Relaxed crystal structures

Sr6C (P-31m), relaxed in r2SCAN:
{"group": "P-31m", "cell": {"a": 7.34, "c": 7.055}, "sites": [["Sr", "6k", 0.2984, 0, 0.2259], ["C", "1a", 0, 0, 0]]}

Sr6C (C2/m), relaxed in r2SCAN:
{"group": "C2/m", "cell": {"a": 7.605, "b": 4.223, "c": 42.435, "beta": 92.59}, "sites": [["Sr", "4i", 0.6357, 0, 0.0383], ["Sr", "4i", 0.9701, 0, 0.1243], ["Sr", "4i", 0.3097, 0, 0.2081], ["Sr", "4i", 0.6496, 0, 0.2916], ["Sr", "4i", 0.9905, 0, 0.3749], ["Sr", "4i", 0.3313, 0, 0.4581], ["C", "4i", 0.9325, 0, 0.0084]]}

Sr6C (C2/m), relaxed in r2SCAN:
{"group": "C2/m", "cell": {"a": 6.083, "b": 5.655, "c": 56.896, "beta": 91.62}, "sites": [["Sr", "4i", 0.6382, 0, 0.0245], ["Sr", "4i", 0.1563, 0, 0.0697], ["Sr", "4i", 0.6723, 0, 0.1255], ["Sr", "4i", 0.1874, 0, 0.1831], ["Sr", "4i", 0.7023, 0, 0.241], ["Sr", "4i", 0.2168, 0, 0.2989], ["Sr", "4i", 0.7303, 0, 0.3566], ["Sr", "4i", 0.2415, 0, 0.4141], ["Sr", "4i", 0.7482, 0, 0.4714], ["C", "2a", 0, 0, 0], ["C", "4i", 0.128, 0, 0.0196]]}

Sr6C (P-1), relaxed in r2SCAN:
{"group": "P-1", "cell": {"a": 4.239, "b": 7.421, "c": 67.231, "alpha": 88.2, "beta": 88.5, "gamma": 73.84}, "sites": [["Sr", "2i", 0.0039, 0.3205, 0.1508], ["Sr", "2i", 0.0432, 0.0577, 0.3463], ["Sr", "2i", 0.0248, 0.1873, 0.0416], ["Sr", "2i", 0.0795, 0.8016, 0.5421], ["Sr", "2i", 0.1138, 0.3421, 0.9322], ["Sr", "2i", 0.1166, 0.5439, 0.7374], ["Sr", "2i", 0.1635, 0.9225, 0.2349], ["Sr", "2i", 0.2013, 0.6632, 0.43], ["Sr", "2i", 0.2371, 0.4079, 0.6258], ["Sr", "2i", 0.2762, 0.1454, 0.8206], ["Sr", "2i", 0.2866, 0.7821, 0.1242], ["Sr", "2i", 0.3234, 0.5236, 0.3184], ["Sr", "2i", 0.3589, 0.3161, 0.9877], ["Sr", "2i", 0.3608, 0.2655, 0.514], ["Sr", "2i", 0.3966, 0.0101, 0.7094], ["Sr", "2i", 0.4302, 0.7562, 0.9056], ["Sr", "2i", 0.4433, 0.3888, 0.2068], ["Sr", "2i", 0.4824, 0.1271, 0.4021], ["C", "2i", 0.2404, 0.4683, 0.0239], ["C", "2i", 0.3778, 0.4504, 0.0417], ["C", "2i", 0.5009, 0.5787, 0.9401]]}
